Relaxed structures: Pnma Mg2SiO4(100) on P63/mmc MoSe2(0001)

2 cells of Mg2SiO4(100) on 6 of MoSe2(0001), with [010] along [1-100]; the film is strained by +4.8% and −3.5% in the plane and +0.1% along its normal. The learned potential PET-MAD placed the film on the substrate, for up to three pairs of terminations. DFT then relaxed up to 6 Å on each side of the interface, with the rest of the substrate held and the rest of the film rigid, and the same atoms of each slab alone.

The interface (32 Mg, 24 Mo, 64 O, 48 Se and 16 Si atoms), relaxed in r2SCAN+rVV10:
184
Lattice="0 5.733 0 -9.9299 0 0 0 0 60.48" pbc="T T F"
Se -8.27 0.955 7.87
Se -4.96 0.955 7.87
Se -1.65 0.955 7.87
Se -9.925 3.822 7.87
Se -6.615 3.822 7.87
Se -3.305 3.822 7.87
Mo -9.927 1.91 9.525
Mo -6.617 1.91 9.525
Mo -3.307 1.91 9.525
Mo -8.272 4.777 9.525
Mo -4.962 4.777 9.525
Mo -1.652 4.777 9.525
Se -8.273 0.954 11.174
Se -4.963 0.954 11.174
Se -1.653 0.954 11.174
Se -9.928 3.821 11.174
Se -6.617 3.821 11.174
Se -3.308 3.821 11.174
Se -6.62 1.911 14.459
Se -3.31 1.911 14.459
Se 0 1.911 14.459
Se -8.275 4.777 14.459
Se -4.965 4.777 14.459
Se -1.655 4.777 14.459
Mo -8.275 0.956 16.118
Mo -4.965 0.956 16.118
Mo -1.655 0.956 16.118
Mo -6.62 3.822 16.118
Mo -3.31 3.822 16.118
Mo 0 3.822 16.118
Se -6.62 1.911 17.777
Se -3.31 1.911 17.777
Se 0 1.911 17.777
Se -8.275 4.777 17.777
Se -4.965 4.777 17.777
Se -1.655 4.777 17.777
Se -8.275 0.956 21.022
Se -4.965 0.956 21.022
Se -1.655 0.956 21.022
Se -6.62 3.822 21.022
Se -3.31 3.822 21.022
Se 0 3.822 21.022
Mo -6.62 1.911 22.681
Mo -3.31 1.911 22.681
Mo 0 1.911 22.681
Mo -8.275 4.777 22.681
Mo -4.965 4.777 22.681
Mo -1.655 4.777 22.681
Se -8.275 0.956 24.34
Se -4.965 0.956 24.34
Se -1.655 0.956 24.34
Se -6.62 3.822 24.34
Se -3.31 3.822 24.34
Se 0 3.822 24.34
Se -9.914 1.897 27.611
Se -6.614 1.891 27.613
Se -3.3 1.885 27.6
Se -8.266 4.755 27.631
Se -4.961 4.756 27.602
Se -1.636 4.756 27.628
Mo -8.27 0.945 29.276
Mo -4.952 0.933 29.264
Mo -1.64 0.96 29.271
Mo -9.908 3.779 29.288
Mo -6.599 3.798 29.271
Mo -3.319 3.786 29.255
Se -6.603 1.888 30.923
Se -3.308 1.89 30.938
Se -8.252 4.76 30.94
Se -4.944 4.761 30.923
Se -1.665 4.759 30.874
Se -9.917 1.885 30.958
Mg -6.919 4.702 33.512
Mg -1.903 4.704 33.564
O -5.919 0.524 33.795
O -0.929 0.535 33.817
O -5.917 3.148 33.799
O -0.934 3.138 33.815
Si -6.596 1.836 34.492
Si -1.622 1.835 34.513
O -8.203 1.836 34.602
O -3.231 1.833 34.617
O -8.148 4.701 34.97
O -3.183 4.701 34.97
Mg -9.448 0.44 35.44
Mg -4.491 0.435 35.43
Mg -9.449 3.232 35.439
Mg -4.49 3.232 35.43
O -5.842 1.834 35.984
O -0.873 1.836 36.006
O -5.737 4.7 36.369
O -0.777 4.701 36.368
Si -7.362 4.701 36.463
Si -2.402 4.7 36.469
O -8.107 0.246 37.152
O -3.146 0.246 37.155
O -8.107 3.422 37.152
O -3.146 3.421 37.155
Mg -6.988 1.834 37.73
Mg -2.027 1.834 37.734
Mg -9.502 4.7 38.268
Mg -4.539 4.7 38.267
O -5.629 0.557 38.888
O -0.664 0.557 38.888
O -5.631 3.111 38.889
O -0.666 3.111 38.889
Si -9.845 1.834 39.6
O -8.215 1.834 39.626
Si -4.88 1.834 39.6
O -3.25 1.834 39.626
O -8.395 4.702 39.996
O -3.43 4.702 39.996
Mg -7.005 0.401 40.544
Mg -2.04 0.401 40.544
Mg -7.005 3.267 40.543
Mg -2.04 3.267 40.543
O -5.614 1.833 41.092
O -0.649 1.833 41.092
Si -9.13 4.701 41.487
O -5.794 4.701 41.46
Si -4.165 4.701 41.487
O -0.829 4.701 41.46
O -8.38 0.245 42.199
O -3.415 0.245 42.199
O -8.38 3.424 42.198
O -3.415 3.424 42.198
Mg -9.467 1.835 42.817
Mg -4.502 1.835 42.817
Mg -6.986 4.701 43.33
Mg -2.021 4.701 43.33
O -5.901 0.559 43.949
O -0.936 0.559 43.949
O -5.898 3.112 43.948
O -0.933 3.112 43.948
O -8.28 1.835 44.687
Si -6.65 1.836 44.661
O -3.315 1.835 44.687
Si -1.685 1.836 44.661
O -8.1 4.7 45.055
O -3.135 4.7 45.055
Mg -9.491 0.402 45.604
Mg -4.526 0.402 45.604
Mg -9.491 3.269 45.604
Mg -4.526 3.269 45.604
O -5.915 1.836 46.151
O -0.95 1.836 46.151
Si -7.365 4.701 46.546
O -5.736 4.701 46.521
Si -2.4 4.701 46.546
O -0.771 4.701 46.521
O -8.114 0.245 47.258
O -3.15 0.245 47.258
O -8.115 3.425 47.259
O -3.15 3.425 47.259
Mg -7.024 1.834 47.88
Mg -2.059 1.834 47.88
Mg -9.474 4.7 48.424
Mg -4.509 4.7 48.424
O -5.627 0.556 48.982
O -0.662 0.556 48.982
O -5.628 3.109 48.98
O -0.663 3.109 48.98
Si -9.848 1.833 49.669
Si -4.884 1.833 49.669
O -8.226 1.834 49.778
O -3.261 1.834 49.778
O -8.327 4.7 50.153
O -3.362 4.7 50.153
Mg -6.974 0.362 50.708
Mg -2.009 0.362 50.708
Mg -6.973 3.306 50.708
Mg -2.009 3.306 50.708
O -5.67 1.834 51.165
O -0.705 1.834 51.165
O -5.714 4.7 51.517
O -0.749 4.7 51.517
Si -9.076 4.701 51.651
Si -4.111 4.701 51.651
O -8.394 0.273 52.343
O -3.429 0.273 52.343
O -8.393 3.397 52.346
O -3.428 3.397 52.346
Mg -9.357 1.836 52.567
Mg -4.392 1.836 52.567

The strained slab of Pnma Mg2SiO4(100) alone (32 Mg, 64 O and 16 Si atoms), relaxed in r2SCAN+rVV10:
112
Lattice="0 5.733 0 -9.9299 0 0 0 0 32" pbc="T T F"
Mg -6.863 4.683 6.51
Mg -1.898 4.683 6.51
O -5.902 0.512 6.725
O -0.938 0.512 6.725
O -5.902 3.121 6.725
O -0.938 3.121 6.725
Si -6.585 1.816 7.421
Si -1.621 1.816 7.421
O -8.192 1.816 7.545
O -3.227 1.816 7.545
O -8.15 4.683 7.901
O -3.185 4.683 7.901
Mg -9.449 0.423 8.363
Mg -4.484 0.423 8.363
Mg -9.449 3.209 8.363
Mg -4.484 3.209 8.363
O -5.835 1.816 8.918
O -0.87 1.816 8.918
O -5.742 4.682 9.29
O -0.777 4.682 9.29
Si -7.366 4.682 9.399
Si -2.401 4.682 9.399
O -8.109 0.229 10.084
O -3.144 0.229 10.084
O -8.11 3.403 10.084
O -3.145 3.403 10.084
Mg -6.986 1.816 10.656
Mg -2.022 1.816 10.656
Mg -9.501 4.683 11.198
Mg -4.536 4.683 11.198
O -5.627 0.54 11.814
O -0.662 0.54 11.814
O -5.63 3.093 11.816
O -0.665 3.093 11.816
Si -9.843 1.817 12.527
Si -4.878 1.817 12.527
O -8.214 1.817 12.553
O -3.249 1.817 12.553
O -8.393 4.684 12.922
O -3.428 4.684 12.922
Mg -7.003 0.383 13.47
Mg -2.038 0.383 13.47
Mg -7.004 3.249 13.469
Mg -2.039 3.249 13.469
O -5.613 1.816 14.018
O -0.648 1.816 14.018
Si -9.128 4.684 14.413
O -5.792 4.683 14.386
Si -4.163 4.684 14.413
O -0.827 4.683 14.386
O -8.378 0.227 15.125
O -3.413 0.227 15.125
O -8.378 3.406 15.125
O -3.413 3.406 15.125
Mg -9.465 1.817 15.743
Mg -4.5 1.817 15.743
Mg -6.984 4.683 16.256
Mg -2.019 4.683 16.256
O -5.899 0.541 16.876
O -0.934 0.541 16.876
O -5.896 3.094 16.875
O -0.931 3.094 16.875
O -8.278 1.817 17.613
Si -6.649 1.819 17.587
O -3.313 1.817 17.613
Si -1.684 1.819 17.587
O -8.098 4.682 17.982
O -3.133 4.682 17.982
Mg -9.489 0.384 18.53
Mg -4.524 0.384 18.53
Mg -9.489 3.252 18.53
Mg -4.524 3.252 18.53
O -5.914 1.818 19.078
O -0.949 1.818 19.078
O -5.734 4.683 19.447
O -0.769 4.683 19.447
Si -7.363 4.683 19.473
Si -2.398 4.683 19.473
O -8.113 0.227 20.184
O -3.148 0.227 20.184
O -8.113 3.407 20.186
O -3.148 3.407 20.186
Mg -7.022 1.817 20.806
Mg -2.058 1.817 20.806
Mg -9.472 4.682 21.35
Mg -4.507 4.682 21.35
O -5.625 0.538 21.908
O -0.66 0.538 21.908
O -5.626 3.092 21.907
O -0.661 3.092 21.907
Si -9.847 1.816 22.595
Si -4.882 1.816 22.595
O -8.224 1.817 22.704
O -3.259 1.817 22.704
O -8.325 4.682 23.079
O -3.36 4.682 23.079
Mg -6.972 0.344 23.634
Mg -2.007 0.344 23.634
Mg -6.972 3.288 23.634
Mg -2.007 3.288 23.634
O -5.668 1.817 24.091
O -0.704 1.817 24.091
O -5.713 4.683 24.444
O -0.748 4.683 24.444
Si -9.075 4.684 24.577
Si -4.11 4.684 24.577
O -8.392 0.256 25.269
O -3.427 0.256 25.269
O -8.391 3.38 25.272
O -3.426 3.38 25.272
Mg -9.355 1.818 25.493
Mg -4.39 1.818 25.493
